Relaxed crystal structures

Cs2S2O3·H2O (C2/m), relaxed in r2SCAN+rVV10:
{"group": "C2/m", "cell": {"a": 11.096, "b": 5.79, "c": 11.054, "beta": 96.12}, "sites": [["Cs", "4i", 0.1555, 0, 0.4235], ["Cs", "4i", 0.2281, 0, 0.8522], ["H", "8j", 0.0494, 0.135, 0.1148], ["S", "4i", 0.454, 0, 0.1277], ["S", "4i", 0.4691, 0, 0.3135], ["O", "4i", 0.1029, 0, 0.1211], ["O", "4i", 0.4, 0, 0.6443], ["O", "8j", 0.0903, 0.2895, 0.6466]]}

CsH4BO4 (C2), relaxed in r2SCAN+rVV10:
{"group": "C2", "cell": {"a": 7.572, "b": 6.961, "c": 4.379, "beta": 99.37}, "sites": [["Cs", "2b", 0, 0.5, 0.5], ["B", "2a", 0, 0.0132, 0], ["O", "4c", 0.1127, 0.1305, 0.2365], ["O", "4c", -0.1109, -0.1082, 0.1712], ["H", "4c", 0.1972, 0.2101, 0.1482], ["H", "4c", -0.1187, -0.0427, 0.364]]}

CsAu(OH)4 (Amm2), relaxed in r2SCAN+rVV10:
{"group": "Amm2", "cell": {"a": 6.746, "b": 8.828, "c": 4.173}, "sites": [["Au", "2a", 0, 0, 0], ["Cs", "2b", 0.5, 0, 0.5047], ["O", "8f", 0.2115, 0.1567, -0.0117], ["H", "8f", 0.1901, 0.2261, 0.1727]]}
